Relaxed structures from a DFT study of the reaction C6H6N* + H* → aniline at a full inhibitor layer of aniline (bound by aniline + OH* → C6H6N* + H2O; 4.5 per nm²) on amorphous Al2O3 with 7.2 OH per nm²

They can include metastable forms and reference structures, such as a clean host or a free molecule. Learned potentials proposed many of the starting structures, and made any amorphous part.

A slab (Al36C24H32N4O56), relaxed in r2SCAN+rVV10 with the first 52 atoms held:
152
Lattice="10.3634 0 0 -0.0736 10.699 0 0 0 32.5" pbc="T T F"
H 0.559 4.656 6
H 9.607 0.713 6.199
H 5.632 10.403 6.731
O 0.467 5.129 6.829
O 9.748 10.666 6.761
H 9.216 6.821 7.071
O 5.081 10.394 7.52
H 5.85 3.325 7.611
H 1.074 0.032 7.696
O 8.667 6.339 7.703
O 9.895 2.857 7.856
O 7.309 9.059 7.923
O 7.394 1.112 8.008
O 5.21 2.731 8.013
O 2.407 3.369 8.13
Al 9.449 4.684 8.081
Al 1.776 5.05 8.104
O 2.843 6.349 8.106
Al 8.641 10.293 8.097
O 1.708 0.529 8.281
Al 1.059 2.227 8.485
Al 5.694 1.061 8.626
O 7.882 4.029 8.639
O 9.609 8.793 8.656
Al 8.473 2.212 8.85
Al 5.698 9.097 8.78
Al 8.071 7.672 8.858
O 3.776 9.044 9.201
Al 3.864 3.176 9.336
O 0.419 4.942 9.326
O 9.387 0.712 9.424
Al 3.141 7.388 9.432
O 4.031 1.361 9.509
O 6.329 7.542 9.528
Al 2.936 10.63 9.5
O 5.972 10.427 9.972
Al 6.879 4.149 10.114
O 0.801 2.328 10.245
O 5.134 4.168 10.174
Al 10.305 8.272 10.16
O 1.593 7.613 10.329
O 9.011 7.104 10.36
O 7.605 2.534 10.503
O 2.728 4.054 10.619
Al 0.226 0.58 10.739
O 4.096 6.629 10.674
Al 0.954 4.024 10.781
O 1.936 10.629 10.955
O 7.274 5.504 11.122
Al 5.875 6.843 11.183
O 9.971 9.604 11.252
Al 4.009 4.947 11.604
Al 5.834 10.079 11.627
Al 8.896 5.953 11.706
O 10.108 4.629 11.958
Al 7.993 1.716 12.057
Al 2.005 7.297 12.113
O 9.71 1.283 12.162
O 6.354 8.434 12.19
O 4.362 10.55 12.494
O 6.876 0.464 12.556
O 2.516 5.676 12.595
O 5.246 5.944 12.612
O 4.529 3.505 12.701
O 0.309 7.502 12.715
Al 2.532 10.425 12.688
Al 10.084 9.186 12.908
O 2.748 8.576 13.086
O 2.285 1.482 13.311
O 7.583 2.815 13.418
O 8.686 6.011 13.505
O 0.883 10.274 13.533
Al 0.399 1.269 13.675
Al 5.927 3.333 13.796
Al 3.454 2.635 13.852
Al 9.909 4.538 13.863
Al 7.078 8.554 13.863
Al 5.33 0.231 14.024
O 8.826 8.655 13.993
O 0.012 2.903 14.173
Al 5.152 6.165 14.312
Al 2.38 5.387 14.362
O 5.038 1.898 14.509
Al 10.017 7.15 14.509
O 0.681 5.654 14.601
O 9.306 0.838 14.804
O 6.513 7.175 14.767
O 6.593 10.005 14.818
Al 8.686 2.554 14.943
O 2.932 3.88 14.882
O 6.084 4.734 14.87
O 3.555 6.677 14.884
O 3.911 9.994 14.938
Al 2.885 8.384 14.973
Al 7.67 5.693 15.07
O 8.705 4.274 15.288
O 1.035 8.169 15.258
Al 8.055 0.022 15.719
H 4.028 10.011 15.909
H 6.426 1.944 16.036
N 8.877 6.828 16.084
H 0.995 8.076 16.222
N 7.405 1.78 16.264
H 8.449 7.737 16.291
H 1.005 6.007 16.909
N 3.034 8.661 16.905
H 4.694 6.547 17.042
N 8.679 9.719 17.053
H 9.692 9.709 17.056
H 2.454 9.441 17.21
C 9.294 6.335 17.38
H 9.736 1.996 17.567
C 7.586 2.126 17.643
C 0.246 5.997 17.679
H 6.117 9.484 17.701
H 5.484 2.357 18.018
C 4.24 6.822 17.984
C 3.355 7.913 18.03
C 8.864 2.165 18.195
H 7.301 6.528 18.165
C 8.176 9.529 18.339
C 8.328 6.247 18.384
C 6.48 2.373 18.453
C 6.795 9.437 18.551
C 0.596 5.614 18.971
H 5.252 5.275 19.053
C 4.557 6.105 19.129
H 1.63 5.373 19.185
C 2.815 8.241 19.289
H 10.102 9.461 19.289
H 2.127 9.079 19.36
C 9.028 9.41 19.443
C 9.025 2.386 19.554
C 8.678 5.871 19.67
C 6.65 2.606 19.811
C 6.29 9.24 19.827
H 10.023 2.404 19.974
C 10.001 5.564 19.971
H 5.219 9.158 19.963
C 7.92 2.595 20.37
H 5.78 2.781 20.433
H 7.914 5.83 20.437
C 4.012 6.443 20.364
C 3.136 7.522 20.429
C 8.517 9.203 20.713
C 7.143 9.121 20.918
H 10.279 5.276 20.978
H 4.27 5.883 21.254
H 8.051 2.762 21.432
H 2.692 7.808 21.376
H 9.2 9.1 21.549
H 6.743 8.956 21.91
